Relaxed surfaces of RuFe2Rh (Fm-3m)

Miller indices refer to the conventional cell with roughly a = 6.0 Å. A slab's termination, or an adsorbate's site, needn't be the most stable one. Unless it was free, the lattice is the bulk crystal's, which may come from another functional.

A (110) slab (8 Fe, 4 Rh and 4 Ru atoms, net moment 33.3 μB), relaxed in RPBE:
16
Lattice="4.2822 0 0 0 6.056 0 0 0 20.8433" pbc="T T F"
Fe 2.141 1.498 7.197
Fe 2.141 4.558 7.197
Ru 0 0 7.329
Rh 0 3.028 7.328
Ru 2.141 3.028 9.331
Rh 2.141 0 9.36
Fe 0 1.504 9.35
Fe 0 4.552 9.35
Ru 0 0 11.512
Fe 2.141 1.524 11.493
Rh 0 3.028 11.483
Fe 2.141 4.532 11.493
Rh 2.141 0 13.515
Ru 2.141 3.028 13.514
Fe 0 1.53 13.646
Fe 0 4.526 13.646

A (110) slab with N added as an adsorbate (16 Fe, 1 N, 8 Rh and 8 Ru atoms, net moment 64.4 μB), relaxed in RPBE with the first 16 atoms held:
33
Lattice="4.2822 6.056 0 -4.2822 6.056 0 0 0 20.8433" pbc="T T F"
Fe -2.141 4.558 5.947
Fe 2.141 4.558 5.947
Fe -2.141 7.554 5.947
Fe 2.141 7.554 5.947
Ru 0 0 6.079
Rh 0 3.028 6.078
Ru 0 6.056 6.079
Rh 0 9.084 6.078
Fe 0 1.504 8.1
Ru -2.141 3.028 8.081
Ru 2.141 3.028 8.081
Fe 0 4.552 8.1
Rh -2.141 6.056 8.11
Rh 2.141 6.056 8.11
Fe 0 7.56 8.1
Fe 0 10.608 8.1
Rh -0.014 3.028 10.208
Fe -2.152 4.54 10.223
Fe 2.13 7.572 10.223
Rh 0.001 9.084 10.228
Ru -0.008 0.014 10.275
Fe 2.137 4.536 10.255
Ru -0.008 6.042 10.275
Fe -2.145 7.576 10.255
Ru 2.078 9.084 12.227
Rh -2.128 6.01 12.251
Rh 2.155 6.102 12.251
Ru -2.064 9.084 12.291
Fe -0.006 7.563 12.407
Fe -0.006 10.605 12.407
Fe -0.018 1.525 12.463
Fe -0.018 4.531 12.463
N 0.669 3.028 13.328

A (110) slab with O added as an adsorbate (16 Fe, 1 O, 8 Rh and 8 Ru atoms, net moment 64.8 μB), relaxed in RPBE with the first 16 atoms held:
33
Lattice="4.2822 6.056 0 -4.2822 6.056 0 0 0 20.8433" pbc="T T F"
Fe -2.141 4.558 5.947
Fe 2.141 4.558 5.947
Fe -2.141 7.554 5.947
Fe 2.141 7.554 5.947
Ru 0 0 6.079
Rh 0 3.028 6.078
Ru 0 6.056 6.079
Rh 0 9.084 6.078
Fe 0 1.504 8.1
Ru -2.141 3.028 8.081
Ru 2.141 3.028 8.081
Fe 0 4.552 8.1
Rh -2.141 6.056 8.11
Rh 2.141 6.056 8.11
Fe 0 7.56 8.1
Fe 0 10.608 8.1
Rh 0.009 3.028 10.219
Fe 2.156 4.538 10.209
Fe -2.127 7.574 10.209
Rh 0.011 9.084 10.231
Ru 0.008 0.022 10.281
Fe -2.138 4.53 10.256
Ru 0.008 6.033 10.281
Fe 2.145 7.582 10.256
Rh 2.124 6.001 12.238
Rh -2.158 6.111 12.238
Ru -2.072 9.084 12.201
Ru 2.03 9.084 12.283
Fe 0.005 7.564 12.408
Fe 0.005 10.604 12.408
Fe 0.001 1.529 12.466
Fe 0.001 4.527 12.466
O -0.681 3.028 13.465

A (110) slab (16 Fe, 8 Rh and 8 Ru atoms, net moment 66.7 μB), relaxed in RPBE with the first 16 atoms held:
32
Lattice="4.2822 6.056 0 -4.2822 6.056 0 0 0 20.8433" pbc="T T F"
Fe -2.141 4.558 5.947
Fe 2.141 4.558 5.947
Fe -2.141 7.554 5.947
Fe 2.141 7.554 5.947
Ru 0 0 6.079
Rh 0 3.028 6.078
Ru 0 6.056 6.079
Rh 0 9.084 6.078
Fe 0 1.504 8.1
Ru -2.141 3.028 8.081
Ru 2.141 3.028 8.081
Fe 0 4.552 8.1
Rh -2.141 6.056 8.11
Rh 2.141 6.056 8.11
Fe 0 7.56 8.1
Fe 0 10.608 8.1
Rh 0 3.028 10.235
Fe -2.141 4.532 10.245
Fe 2.141 4.532 10.245
Fe -2.142 7.58 10.245
Fe 2.141 7.58 10.245
Rh 0 9.084 10.236
Ru 0 0 10.262
Ru 0 6.056 10.262
Ru 2.142 3.028 12.272
Rh -2.141 6.056 12.268
Rh 2.141 6.056 12.268
Ru 2.14 9.084 12.272
Fe 0 1.531 12.395
Fe 0 4.525 12.395
Fe 0 7.585 12.394
Fe 0 10.583 12.394
